Relaxed point defects in ZnMgGa2Al2Te2Se6 (Cmm2)

Each is one defect in a periodic cell, named by the atoms that it adds and removes. Nearby atoms may have rearranged, and its site needn't be the most stable one. Unless it was free, the lattice is the bulk crystal's, which may come from another functional.

Ga in place of one Se atom (Al8Ga9Mg4Se23Te8Zn4, charge +3), loosely relaxed in r2SCAN+rVV10:
56
Lattice="7.8382 -7.9446 0 -7.8382 -7.9446 0 0 0 -11.6076" pbc="T T T"
Zn -3.9 -11.912 -11.539
Zn -0.079 -7.923 -11.53
Te 1.744 -11.933 -10.069
Te 5.549 -7.985 -10.127
Te -1.758 -4.015 -10.062
Te 1.766 -3.967 -10.07
Te -1.74 -11.927 -10.035
Te -2.259 -7.911 -10.008
Te 2.064 -7.932 -10.024
Te -6.014 -7.885 -9.804
Ga -4.877 -5.78 -8.771
Ga 5.605 -5.959 -8.482
Ga 5.748 -10.002 -8.443
Ga -1.97 -9.929 -8.385
Ga 1.962 -9.916 -8.381
Ga 1.984 -5.937 -8.376
Ga -5.733 -10.069 -8.325
Ga -1.725 -5.99 -8.341
Ga -0.093 -15.193 -7.947
Se -0.004 -9.764 -6.952
Se -0.021 -1.771 -7.02
Se 3.892 -10.105 -6.91
Se 3.896 -5.771 -6.867
Se -3.856 -10.115 -6.847
Se 0.128 -6.073 -6.833
Se -3.642 -5.731 -6.788
Mg -3.879 -7.953 -5.466
Mg 3.879 -7.955 -5.49
Mg -0.019 -3.917 -5.409
Mg -0.031 -11.633 -5.263
Se -6.023 -7.918 -4.077
Se 6.009 -7.914 -4.074
Se -2.184 -11.876 -4.028
Se 2.123 -11.897 -4.026
Se -1.802 -7.937 -4.004
Se 1.786 -7.933 -4.033
Se -2.139 -3.957 -4.032
Se 2.091 -3.94 -4.005
Al 1.958 -13.897 -2.669
Al 5.868 -9.901 -2.678
Al 5.843 -5.94 -2.677
Al -5.871 -9.889 -2.649
Al -1.985 -9.891 -2.599
Al 1.953 -9.894 -2.631
Al -1.966 -5.95 -2.634
Al 1.938 -5.95 -2.638
Se -0.019 -13.725 -1.263
Se -0.004 -10.025 -1.2
Se -3.945 -9.788 -1.175
Se 3.929 -9.812 -1.234
Se -3.942 -6.074 -1.229
Se 3.916 -6.045 -1.233
Se -0.014 -5.833 -1.206
Se -0.005 -2.07 -1.236
Zn 7.665 -7.886 -0.136
Zn -3.914 -3.967 -0.003

Ga in place of one Se atom (Al8Ga9Mg4Se23Te8Zn4, charge -1), loosely relaxed in r2SCAN+rVV10:
56
Lattice="7.8382 -7.9446 0 -7.8382 -7.9446 0 0 0 -11.6076" pbc="T T T"
Zn -3.911 -11.918 -11.463
Zn 3.909 -11.922 -11.462
Zn 0.002 -7.95 -11.499
Zn -0.004 -0.014 -11.478
Te -5.579 -7.972 -10.23
Te 5.564 -7.954 -10.237
Te 1.731 -3.995 -10.055
Te -1.776 -12.006 -10.018
Te 1.758 -12.015 -10.03
Te -2.112 -7.97 -9.991
Te 2.096 -7.984 -9.962
Te -1.747 -3.977 -10.043
Ga -5.835 -9.864 -8.509
Ga 5.837 -9.843 -8.508
Ga -1.942 -10.024 -8.385
Ga 1.952 -10.048 -8.374
Ga -1.924 -5.952 -8.355
Ga -5.95 -6.157 -8.34
Ga 5.998 -6.143 -8.329
Ga 1.962 -5.949 -8.345
Se -3.948 -10.089 -6.967
Se 3.962 -10.094 -6.96
Se -3.862 -5.818 -6.983
Se 3.899 -5.822 -6.967
Se 0.003 -1.497 -7.045
Se 0.004 -9.995 -6.889
Se 0.015 -5.978 -6.89
Ga 0.043 -14.341 -6.731
Mg -3.891 -7.925 -5.594
Mg 3.874 -7.933 -5.586
Mg -0.008 -3.746 -5.604
Mg -0.015 -12.114 -5.352
Se -1.832 -7.95 -4.058
Se -5.978 -7.94 -4.074
Se 1.81 -7.947 -4.062
Se -2.079 -3.943 -4.094
Se 2.052 -3.942 -4.081
Se -2.159 -11.893 -4.028
Se 2.127 -11.886 -4.017
Se 5.942 -7.953 -4.042
Al -5.855 -9.923 -2.67
Al -1.959 -9.918 -2.651
Al 5.865 -9.938 -2.658
Al 5.85 -5.951 -2.669
Al -5.864 -5.949 -2.681
Al -1.944 -5.944 -2.71
Al 1.938 -5.944 -2.705
Al 1.968 -9.91 -2.644
Se -0.001 -13.834 -1.289
Se -3.885 -6.023 -1.274
Se 3.878 -6.027 -1.263
Se -0.003 -5.878 -1.261
Se 0.009 -2.069 -1.28
Se 0.003 -10.017 -1.235
Se -3.906 -9.856 -1.24
Se 3.92 -9.849 -1.227

Ga in place of one Se atom (Al8Ga9Mg4Se23Te8Zn4, charge -3), relaxed in r2SCAN+rVV10:
56
Lattice="7.8382 -7.9446 0 -7.8382 -7.9446 0 0 0 -11.6076" pbc="T T T"
Zn -7.801 -7.95 -11.528
Zn 3.743 -3.914 -11.494
Zn 0.098 -7.982 -11.423
Te 1.362 -12.264 -10.737
Te -2.155 -7.947 -10.076
Te -1.938 -11.831 -10.03
Te -5.695 -8.136 -10.007
Te 5.71 -7.984 -10.008
Te 1.633 -4.054 -9.973
Te -1.984 -3.852 -10.001
Te 2.141 -8.265 -9.895
Ga 1.867 -13.84 -8.681
Ga -2.003 -5.922 -8.463
Ga 1.952 -6.163 -8.45
Ga 5.829 -5.938 -8.446
Ga -1.926 -9.879 -8.305
Ga 2.022 -2.074 -8.291
Ga 2.078 -10.632 -8.19
Ga 5.876 -9.838 -8.222
Se -0.006 -13.96 -7.062
Se -4.019 -5.787 -7.104
Se -0.058 -6.094 -6.993
Se 3.884 -5.77 -6.976
Se 0.081 -1.805 -6.866
Se -3.864 -10.119 -6.843
Se -0.062 -9.718 -6.846
Se 4.19 -9.957 -6.593
Mg -3.908 -7.884 -5.622
Mg -0.005 -3.972 -5.574
Mg -0.065 -11.868 -5.54
Mg 4.117 -7.778 -5.412
Se 2.119 -11.849 -4.176
Se -2.164 -11.869 -4.069
Se -5.952 -7.913 -4.123
Se -1.803 -7.878 -4.127
Se 1.894 -7.852 -4.101
Se 2.06 -3.961 -4.055
Se -2.04 -3.948 -4.051
Se 6.109 -7.744 -3.83
Al -1.986 -9.871 -2.768
Al 1.974 -9.897 -2.787
Al 2.017 -13.837 -2.657
Al -5.903 -9.87 -2.719
Al 5.922 -9.857 -2.686
Al -1.839 -5.928 -2.685
Al 1.979 -5.925 -2.638
Al -1.841 -13.642 -2.345
Se -0.006 -9.936 -1.373
Se 3.909 -9.853 -1.324
Se -3.937 -9.815 -1.301
Se -3.754 -6.065 -1.333
Se 0.019 -2.141 -1.259
Se 3.85 -5.982 -1.174
Se 0.057 -5.907 -1.211
Ga 0.219 -13.843 -1.057
Zn 3.776 -11.975 -0.008

Ga in place of one Se atom (Al8Ga9Mg4Se23Te8Zn4, charge +2, atomic moments summing to 0.6 μB), relaxed in r2SCAN+rVV10:
56
Lattice="7.8382 -7.9446 0 -7.8382 -7.9446 0 0 0 -11.6076" pbc="T T T"
Zn -0.048 -7.968 -11.6
Zn -3.875 -11.907 -11.524
Zn -3.924 -3.983 -11.489
Te 5.381 -7.977 -10.18
Te -1.74 -3.98 -10.057
Te 1.771 -3.96 -10.11
Te -1.749 -12.009 -10.011
Te -2.169 -7.954 -10.047
Te 2.123 -7.939 -10.005
Te -5.93 -7.808 -9.982
Te 1.797 -11.986 -9.922
Ga -5.805 -9.921 -8.487
Ga 5.751 -9.939 -8.467
Ga -1.979 -9.98 -8.421
Ga 5.746 -6.093 -8.402
Ga -1.807 -5.981 -8.392
Ga 2.019 -5.871 -8.374
Ga 1.969 -9.949 -8.348
Ga -5.583 -5.862 -8.101
Ga 0.095 -14.862 -7.522
Se -0.024 -1.6 -7.078
Se -3.939 -10.092 -6.962
Se -0.022 -9.76 -6.956
Se 3.916 -10.097 -6.902
Se 0.11 -5.992 -6.908
Se 3.916 -5.781 -6.892
Se -3.61 -5.798 -6.796
Mg -3.86 -7.989 -5.497
Mg 3.88 -7.94 -5.517
Mg 0.009 -3.821 -5.506
Mg 0.011 -11.701 -5.349
Se -2.141 -11.897 -4.075
Se -6.004 -7.938 -4.079
Se 6.009 -7.925 -4.083
Se -2.085 -3.95 -4.066
Se 2.134 -11.931 -4.049
Se -1.794 -7.956 -4.01
Se 1.798 -7.952 -4.049
Se 2.087 -3.936 -4.042
Al -5.868 -9.905 -2.652
Al 1.964 -9.927 -2.658
Al 5.872 -9.919 -2.682
Al -5.87 -5.976 -2.662
Al 1.936 -5.95 -2.681
Al -1.962 -5.948 -2.664
Al 5.86 -5.948 -2.694
Al -1.965 -9.92 -2.624
Se -0.022 -13.772 -1.271
Se 3.908 -6.029 -1.276
Se 0.016 -10.079 -1.218
Se 3.917 -9.86 -1.248
Se -3.923 -9.807 -1.206
Se -3.92 -6.046 -1.234
Se -0.002 -5.856 -1.234
Se -0.014 -2.072 -1.244
Zn 7.684 -7.919 -0.036

Ga in place of one Se atom (Al8Ga9Mg4Se23Te8Zn4, charge -2, atomic moments summing to 0.4 μB), loosely relaxed in r2SCAN+rVV10:
56
Lattice="7.8382 -7.9446 0 -7.8382 -7.9446 0 0 0 -11.6076" pbc="T T T"
Zn -3.875 -11.937 -11.465
Zn 3.906 -11.926 -11.462
Zn -0.001 -7.95 -11.48
Zn -0.006 -0.013 -11.471
Te 1.746 -11.984 -10.064
Te -5.654 -7.897 -10.109
Te -2.165 -7.941 -10.059
Te 5.645 -7.873 -10.1
Te -1.742 -3.984 -10.065
Te 1.759 -4.007 -10.08
Te -1.759 -11.987 -10.017
Te 2.145 -7.951 -10.03
Ga -5.85 -9.897 -8.51
Ga 5.851 -9.875 -8.5
Ga -1.948 -9.977 -8.446
Ga 1.952 -10.005 -8.442
Ga -1.946 -5.962 -8.369
Ga 2.015 -5.953 -8.352
Ga 1.684 -13.987 -8.178
Ga -1.595 -13.979 -8.126
Se -3.931 -10.094 -6.994
Se 3.936 -10.104 -6.988
Se 0.004 -9.808 -6.966
Se -3.87 -5.817 -6.983
Se 0.007 -1.785 -7.036
Se 0.026 -6.085 -6.945
Se 3.926 -5.821 -6.949
Ga 0.081 -14.482 -6.332
Mg -0.039 -11.987 -5.568
Mg -3.915 -7.931 -5.628
Mg 3.876 -7.945 -5.615
Mg -0.012 -3.918 -5.602
Se -2.128 -11.862 -4.06
Se 2.066 -11.855 -4.061
Se -5.986 -7.97 -4.078
Se -1.861 -7.954 -4.062
Se 1.818 -7.947 -4.066
Se -2.093 -3.954 -4.085
Se 2.055 -3.956 -4.069
Se 5.928 -7.98 -4.045
Al -1.974 -13.883 -2.723
Al 1.941 -13.873 -2.742
Al -5.854 -9.935 -2.656
Al -1.966 -9.919 -2.651
Al -1.968 -5.953 -2.712
Al 1.951 -5.952 -2.703
Al 1.971 -9.911 -2.649
Al -1.976 -2.003 -2.649
Se -0.009 -13.845 -1.318
Se -3.931 -6.013 -1.309
Se 3.912 -6.031 -1.29
Se -0.01 -5.892 -1.282
Se 0.006 -2.065 -1.267
Se 0.002 -10.005 -1.245
Se -3.91 -9.862 -1.223
Se 3.925 -9.844 -1.218

Ga in place of one Se atom (Al8Ga9Mg4Se23Te8Zn4, charge +4, atomic moments summing to 0.6 μB), loosely relaxed in r2SCAN+rVV10:
56
Lattice="7.8382 -7.9446 0 -7.8382 -7.9446 0 0 0 -11.6076" pbc="T T T"
Zn -3.809 -4.002 -11.494
Te 5.39 -7.966 -10.162
Te -2.144 -7.921 -10.067
Te -1.478 -3.969 -10.053
Te 1.745 -11.997 -10.037
Te -5.887 -7.883 -10.044
Te 2.139 -7.925 -9.991
Te 2.25 -3.989 -9.853
Te -2.659 -11.973 -9.847
Ga 5.793 -9.947 -8.479
Ga 1.999 -10.006 -8.42
Ga -1.77 -5.962 -8.398
Ga -5.818 -9.773 -8.299
Ga -2.067 -9.799 -8.307
Ga -5.524 -5.896 -8.289
Ga 5.691 -6.202 -8.245
Ga 2.005 -6.071 -8.16
Ga 0.159 -14.743 -7.425
Se 3.927 -10.17 -6.961
Se -0.016 -9.895 -7.035
Se -0.053 -1.528 -7.014
Se -3.636 -5.729 -6.887
Se -3.952 -9.977 -6.796
Se 0.056 -6.057 -6.817
Se 3.89 -5.877 -6.712
Mg -0.02 -3.821 -5.494
Mg 3.884 -8.101 -5.449
Mg -3.877 -7.814 -5.429
Mg 0.038 -11.71 -5.29
Se -2.146 -11.892 -4.077
Se 1.761 -8.042 -4.065
Se 6.052 -7.988 -4.11
Se -1.752 -7.893 -4.053
Se -6.049 -7.838 -4.084
Se -2.114 -3.95 -4.071
Se 2.088 -3.922 -4.081
Se 2.165 -11.925 -4.004
Al 1.88 -5.987 -2.792
Al 5.901 -6 -2.766
Al -5.924 -9.853 -2.742
Al -1.919 -9.86 -2.696
Al -1.942 -5.925 -2.661
Al -1.953 -2.001 -2.667
Al 1.956 -13.878 -2.595
Al 1.967 -9.952 -2.597
Se 3.882 -6.186 -1.397
Se -3.939 -9.677 -1.308
Se 0.014 -2.083 -1.25
Se -0.077 -13.752 -1.233
Se -0.021 -10.072 -1.191
Se 3.95 -9.862 -1.2
Se -3.886 -6.06 -1.21
Se 0.034 -5.833 -1.248
Zn -3.801 -11.918 -0.702
Zn 7.677 -7.926 -0.054
Zn -0.012 -7.941 -0.019

Ga in place of one Te atom (Al8Ga9Mg4Se24Te7Zn4, charge +1), relaxed in r2SCAN+rVV10:
56
Lattice="7.8382 -7.9446 0 -7.8382 -7.9446 0 0 0 -11.6076" pbc="T T T"
Zn -0.093 -7.945 -11.498
Zn 3.866 -11.917 -11.363
Ga -4.91 -7.944 -11.372
Zn 3.867 -3.96 -11.362
Te 6.001 -7.941 -10.109
Te -1.747 -11.882 -10.023
Te -2.403 -7.942 -10.009
Te 2.065 -7.944 -10.019
Te -1.749 -4.003 -10.023
Te 1.764 -12.331 -9.919
Te 1.759 -3.556 -9.919
Ga -1.907 -13.922 -8.392
Ga 1.927 -10.095 -8.428
Ga 1.927 -5.794 -8.429
Ga -1.905 -1.963 -8.393
Ga -2.074 -9.987 -8.301
Ga -2.074 -5.898 -8.301
Ga -5.843 -9.291 -8.246
Ga -5.842 -6.601 -8.247
Se 3.927 -10.081 -7.004
Se -0.031 -9.767 -6.976
Se -0.03 -6.119 -6.976
Se 3.925 -5.807 -7.002
Se -0.052 -14.093 -6.857
Se -0.051 -1.794 -6.856
Se -3.966 -10.067 -6.813
Se -3.966 -5.817 -6.815
Mg -0.043 -11.903 -5.564
Mg 3.89 -7.944 -5.58
Mg -0.041 -3.984 -5.564
Mg -3.831 -7.942 -5.431
Se 2.056 -11.852 -4.075
Se -6.028 -7.943 -4.088
Se 2.058 -4.032 -4.075
Se -2.125 -11.904 -4.028
Se -1.752 -7.941 -3.989
Se 1.833 -7.941 -4.015
Se 5.932 -7.943 -4
Se -2.124 -3.98 -4.03
Al 1.875 -13.858 -2.769
Al 1.874 -2.027 -2.769
Al -1.9 -9.932 -2.658
Al -1.902 -5.95 -2.656
Al 1.948 -9.915 -2.619
Al 5.814 -9.93 -2.632
Al 1.949 -5.968 -2.617
Al 5.815 -5.956 -2.632
Se -0.001 -13.784 -1.278
Se -3.974 -9.904 -1.311
Se -3.976 -5.981 -1.306
Se -0.002 -2.099 -1.277
Se -0.014 -10.035 -1.175
Se 3.882 -9.884 -1.165
Se 3.884 -5.994 -1.164
Se -0.015 -5.853 -1.175
Zn -7.507 -7.942 -0.039

Ga in place of one Te atom (Al8Ga9Mg4Se24Te7Zn4, charge +3), relaxed in r2SCAN+rVV10:
56
Lattice="7.8382 -7.9446 0 -7.8382 -7.9446 0 0 0 -11.6076" pbc="T T T"
Zn -7.51 -7.947 -11.597
Zn 3.904 -11.862 -11.469
Zn -0.084 -7.952 -11.549
Zn 3.903 -4.036 -11.47
Ga -4.894 -7.949 -11.356
Te 1.707 -12.013 -10.081
Te -1.774 -11.916 -10.065
Te 5.99 -7.951 -10.08
Te 2.113 -7.949 -10.098
Te -1.772 -3.983 -10.066
Te 1.712 -3.877 -10.073
Te -2.359 -7.954 -10.035
Ga -1.945 -13.912 -8.416
Ga -1.97 -9.989 -8.389
Ga 1.959 -9.921 -8.418
Ga 1.936 -5.983 -8.418
Ga -1.992 -5.91 -8.394
Ga -1.92 -1.985 -8.411
Ga 1.977 -13.462 -8.021
Ga 2.003 -2.446 -8.005
Se 3.939 -10.078 -6.991
Se -0.011 -9.754 -6.973
Se -0.034 -6.147 -6.976
Se 3.918 -5.821 -6.992
Se 0.001 -14.061 -6.869
Se 0.022 -1.841 -6.862
Se -3.827 -10.097 -6.818
Se -3.853 -5.801 -6.829
Mg -0.094 -11.858 -5.482
Mg 3.886 -7.95 -5.538
Mg -0.097 -4.046 -5.481
Mg -3.953 -7.945 -5.431
Se 2.055 -11.879 -4.091
Se 1.786 -7.95 -4.064
Se -6.087 -7.949 -4.077
Se 2.053 -4.023 -4.089
Se -2.171 -11.914 -4.001
Se -1.825 -7.947 -4.023
Se 5.972 -7.949 -4.039
Se -2.172 -3.985 -3.999
Al 1.857 -13.865 -2.755
Al 1.855 -2.034 -2.757
Al -1.925 -9.924 -2.658
Al 1.943 -9.916 -2.664
Al -1.92 -5.972 -2.654
Al 1.946 -5.986 -2.663
Al 5.833 -9.915 -2.639
Al 5.837 -5.982 -2.639
Se -3.998 -9.902 -1.288
Se -3.996 -5.996 -1.287
Se 0.001 -13.801 -1.244
Se -0.014 -10.041 -1.206
Se 3.881 -9.83 -1.215
Se 3.885 -6.068 -1.214
Se -0.008 -5.86 -1.202
Se -0.002 -2.095 -1.246

Ga in place of one Te atom (Al8Ga9Mg4Se24Te7Zn4, charge +5), loosely relaxed in r2SCAN+rVV10:
56
Lattice="7.8382 -7.9446 0 -7.8382 -7.9446 0 0 0 -11.6076" pbc="T T T"
Zn 3.914 -11.758 -11.345
Zn 3.912 -4.131 -11.349
Te 1.692 -12.01 -10.075
Te 2.113 -7.951 -10.054
Te 1.691 -3.883 -10.076
Te -1.734 -11.934 -10.047
Te 5.712 -7.949 -9.982
Te -1.73 -3.964 -10.048
Te -2.036 -7.954 -9.89
Ga -1.965 -13.892 -8.352
Ga 1.938 -9.938 -8.384
Ga 1.942 -5.956 -8.39
Ga -1.97 -2.007 -8.35
Ga -1.972 -10.13 -8.269
Ga -1.966 -5.775 -8.278
Ga 1.967 -13.45 -8.012
Ga 1.961 -2.446 -8.012
Se 0.004 -14.09 -6.865
Se 3.894 -10.108 -6.939
Se -0.014 -9.761 -6.915
Se -0.009 -6.138 -6.92
Se 3.897 -5.782 -6.944
Se -0.003 -1.812 -6.862
Se -3.882 -10.098 -6.806
Se -3.874 -5.798 -6.81
Mg -0.06 -11.9 -5.474
Mg 3.85 -7.943 -5.54
Mg -0.061 -4.005 -5.474
Mg -3.968 -7.946 -5.434
Se -2.194 -11.918 -4.077
Se -6.131 -7.95 -4.097
Se 5.946 -7.947 -4.054
Se -2.195 -3.984 -4.076
Se 2.064 -11.925 -4.045
Se -1.831 -7.948 -4.049
Se 1.762 -7.948 -4.05
Se 2.065 -3.978 -4.047
Al 1.765 -13.914 -2.759
Al 1.766 -1.988 -2.762
Al -1.86 -9.956 -2.746
Al 1.942 -9.922 -2.667
Al 5.78 -9.938 -2.696
Al 1.943 -5.977 -2.664
Al 5.778 -5.961 -2.691
Al -1.858 -5.942 -2.742
Se -3.977 -9.985 -1.325
Se -3.978 -5.91 -1.323
Se -0.079 -13.764 -1.24
Se -0.017 -10.076 -1.219
Se 3.876 -9.832 -1.22
Se 3.875 -6.067 -1.213
Se -0.016 -5.833 -1.214
Se -0.078 -2.147 -1.245
Zn 7.44 -7.958 -0.249
Zn 0.06 -7.957 -0.059
Ga -3.747 -7.948 -0.118

Ga in place of one Te atom (Al8Ga9Mg4Se24Te7Zn4, charge -1), relaxed in r2SCAN+rVV10:
56
Lattice="7.8382 -7.9446 0 -7.8382 -7.9446 0 0 0 -11.6076" pbc="T T T"
Zn 3.898 -11.901 -11.479
Zn -7.435 -7.945 -11.546
Zn -0.221 -7.948 -11.466
Zn 3.894 -4.006 -11.479
Te 1.751 -11.943 -10.051
Te 2.04 -7.955 -10.109
Te 5.891 -7.942 -10.12
Te 1.747 -3.975 -10.053
Te -1.77 -11.89 -10.041
Te -2.528 -7.944 -9.968
Te -1.766 -4.006 -10.041
Ga -5.693 -7.955 -9.892
Ga 1.972 -9.947 -8.452
Ga -1.874 -13.929 -8.414
Ga -5.677 -9.858 -8.429
Ga -5.695 -6.062 -8.413
Ga 1.964 -5.967 -8.447
Ga -1.86 -1.961 -8.422
Ga -2.003 -9.953 -8.325
Ga -2.011 -5.936 -8.32
Se 0.055 -14.033 -6.951
Se 3.956 -10.047 -7.021
Se 0.027 -9.746 -6.972
Se 0.017 -6.149 -6.966
Se 3.942 -5.853 -7.014
Se 0.075 -1.862 -6.964
Se -3.844 -10.211 -6.786
Se -3.855 -5.692 -6.781
Mg -0.022 -11.903 -5.59
Mg -3.923 -7.954 -5.583
Mg 3.9 -7.953 -5.573
Mg -0.017 -3.986 -5.593
Se -2.105 -11.932 -4.079
Se 2.047 -11.878 -4.056
Se 5.985 -7.951 -4.086
Se -6.015 -7.949 -4.087
Se 1.813 -7.949 -4.054
Se -2.101 -3.962 -4.08
Se 2.046 -4.014 -4.053
Se -1.862 -7.952 -4.048
Al 1.931 -13.892 -2.706
Al -2.002 -9.947 -2.688
Al 5.871 -9.924 -2.687
Al -1.998 -5.95 -2.694
Al 5.874 -5.974 -2.692
Al 1.929 -2.003 -2.701
Al 1.928 -9.919 -2.644
Al 1.93 -5.977 -2.645
Se -0.005 -13.827 -1.287
Se -3.956 -9.88 -1.265
Se 3.914 -9.849 -1.257
Se 3.918 -6.054 -1.262
Se -3.953 -6.02 -1.274
Se -0.008 -2.07 -1.284
Se -0.065 -10.001 -1.236
Se -0.064 -5.896 -1.239

Ga in place of one Te atom (Al8Ga9Mg4Se24Te7Zn4, charge +2, atomic moments summing to 0.5 μB), relaxed in r2SCAN+rVV10:
56
Lattice="7.8382 -7.9446 0 -7.8382 -7.9446 0 0 0 -11.6076" pbc="T T T"
Zn -0.071 -7.952 -11.527
Zn 3.879 -11.876 -11.43
Zn 3.88 -4.017 -11.431
Ga -4.906 -7.946 -11.272
Te 5.964 -7.949 -10.118
Te 1.728 -12.128 -10.015
Te -1.772 -11.905 -10.047
Te -2.355 -7.95 -10.014
Te 2.094 -7.95 -10.044
Te -1.771 -3.992 -10.046
Te 1.726 -3.773 -10.015
Ga 1.943 -10.01 -8.409
Ga 5.906 -5.984 -8.415
Ga 1.938 -5.893 -8.407
Ga -1.935 -1.969 -8.415
Ga -2.01 -9.99 -8.344
Ga -2.014 -5.909 -8.344
Ga -5.861 -9.811 -8.221
Ga -5.861 -6.119 -8.241
Se 3.932 -10.086 -6.988
Se -0.02 -9.767 -6.96
Se -0.025 -6.134 -6.959
Se 3.93 -5.813 -6.991
Se -0.042 -14.105 -6.878
Se -0.042 -1.798 -6.875
Se -3.907 -10.091 -6.835
Se -3.915 -5.806 -6.842
Mg 3.892 -7.948 -5.557
Mg -0.043 -11.904 -5.539
Mg -0.045 -4.001 -5.534
Mg -3.892 -7.945 -5.444
Se 2.069 -11.881 -4.08
Se -6.052 -7.949 -4.078
Se 2.069 -4.017 -4.079
Se -2.133 -11.911 -4.024
Se -1.8 -7.948 -4.001
Se 1.809 -7.949 -4.043
Se 5.961 -7.949 -4.022
Se -2.135 -3.989 -4.021
Al 1.875 -13.871 -2.749
Al -1.913 -9.933 -2.653
Al 1.944 -9.924 -2.65
Al 1.875 -2.026 -2.748
Al 5.826 -9.927 -2.642
Al -1.913 -5.966 -2.65
Al 1.945 -5.975 -2.649
Al 5.827 -5.97 -2.642
Se -0.001 -13.796 -1.258
Se -3.983 -9.901 -1.28
Se -3.984 -5.995 -1.279
Se -0.001 -2.098 -1.258
Se -0.009 -10.04 -1.19
Se 3.882 -9.85 -1.201
Se 3.883 -6.045 -1.2
Se -0.008 -5.862 -1.187
Zn -7.53 -7.946 -0.016

Ga in place of one Mg atom (Al8Ga9Mg3Se24Te8Zn4, charge -1), relaxed in r2SCAN+rVV10:
56
Lattice="7.8382 -7.9446 0 -7.8382 -7.9446 0 0 0 -11.6076" pbc="T T T"
Zn -3.915 -11.917 -11.461
Zn -7.787 -7.989 -11.491
Zn 0.049 -7.9 -11.491
Zn -3.917 -3.972 -11.508
Te -5.622 -7.957 -10.066
Te 5.71 -7.978 -10.08
Te -2.129 -7.913 -10.08
Te 2.215 -7.926 -10.066
Te -1.739 -11.918 -10.025
Te 1.779 -11.917 -10.042
Te -1.75 -3.972 -10.049
Te 1.766 -3.973 -10.006
Ga -1.855 -13.958 -8.393
Ga -5.839 -9.906 -8.377
Ga -1.85 -9.876 -8.395
Ga 2.03 -9.915 -8.396
Ga -5.813 -5.973 -8.395
Ga -1.913 -5.956 -8.389
Ga 1.995 -5.981 -8.373
Ga -1.907 -1.987 -8.388
Se 0.118 -14.148 -6.952
Se -3.861 -10.031 -6.956
Se 0.122 -9.687 -6.952
Se 3.974 -5.856 -6.953
Se 3.988 -10.101 -6.933
Se 0.032 -6.115 -6.92
Se -3.853 -5.786 -6.932
Se 0.038 -1.827 -6.92
Ga -1.24 -11.915 -6.315
Mg 3.937 -7.969 -5.516
Mg -3.902 -7.921 -5.517
Mg -0.003 -3.97 -5.527
Se 1.842 -11.917 -4.127
Se -2.116 -3.972 -4.071
Se -1.825 -7.966 -4.003
Se -5.992 -7.943 -4.045
Se 1.846 -7.949 -4.044
Se 6.014 -7.923 -4.003
Se 2.083 -3.972 -4.039
Se -2.153 -11.916 -3.83
Al 1.939 -13.82 -2.723
Al 1.938 -10.015 -2.722
Al -5.857 -9.922 -2.657
Al -1.961 -5.953 -2.668
Al 1.983 -5.968 -2.658
Al -1.962 -1.992 -2.668
Al -1.946 -13.909 -2.559
Al -1.946 -9.924 -2.559
Se 3.905 -9.87 -1.277
Se -3.932 -6.019 -1.277
Se 0.012 -5.85 -1.259
Se 0.01 -2.095 -1.258
Se 0.042 -13.856 -1.193
Se 0.041 -9.978 -1.192
Se -3.939 -9.825 -1.175
Se 3.899 -6.064 -1.175

Ga in place of one Zn atom (Al8Ga9Mg4Se24Te8Zn3, charge -1), relaxed in r2SCAN+rVV10:
56
Lattice="7.8382 -7.9446 0 -7.8382 -7.9446 0 0 0 -11.6076" pbc="T T T"
Zn -3.874 -11.88 -11.47
Zn 3.926 -11.907 -11.483
Zn 0.09 -7.938 -11.474
Ga 0.028 -0.105 -11.465
Te 5.694 -7.91 -10.223
Te -1.687 -11.893 -10.132
Te 1.761 -11.916 -10.056
Te -5.612 -7.932 -10.057
Te -2.116 -7.93 -10.087
Te -1.733 -3.946 -10.085
Te 1.802 -4.034 -9.984
Te 2.223 -7.898 -9.95
Ga -1.871 -9.952 -8.467
Ga 5.965 -9.833 -8.496
Ga -5.803 -9.963 -8.391
Ga 2.022 -9.951 -8.383
Ga -2.029 -5.918 -8.434
Ga 1.881 -13.881 -8.339
Ga 5.417 -5.904 -8.301
Ga 1.893 -5.977 -8.187
Se -0.077 -14.07 -7.023
Se -3.823 -10.049 -6.966
Se 4.039 -10.031 -6.988
Se 0.062 -1.808 -6.978
Se 0.062 -9.79 -6.944
Se -0.176 -6.123 -6.912
Se -3.941 -5.761 -6.942
Se 3.47 -5.652 -6.433
Mg 0.007 -11.993 -5.613
Mg -3.882 -7.909 -5.578
Mg -0.025 -3.962 -5.58
Mg 3.89 -7.935 -5.529
Se 2.066 -11.952 -4.064
Se 1.804 -8.007 -4.063
Se -5.993 -7.941 -4.118
Se 2.05 -3.966 -4.078
Se -2.038 -11.929 -4.024
Se -1.829 -7.957 -4.032
Se 6.006 -7.957 -4.04
Se -2.085 -3.964 -4.038
Al 1.941 -9.968 -2.679
Al -5.843 -9.93 -2.735
Al 5.865 -9.929 -2.651
Al -5.828 -5.994 -2.708
Al -1.921 -5.963 -2.664
Al 1.982 -5.983 -2.745
Al 5.886 -5.979 -2.656
Al -1.943 -9.935 -2.635
Se 3.896 -9.861 -1.256
Se -3.929 -9.84 -1.27
Se -3.889 -6.034 -1.258
Se 3.914 -6.009 -1.275
Se 0.055 -5.894 -1.265
Se 0.069 -2.112 -1.303
Se 0.056 -13.899 -1.231
Se 0.021 -10.026 -1.218
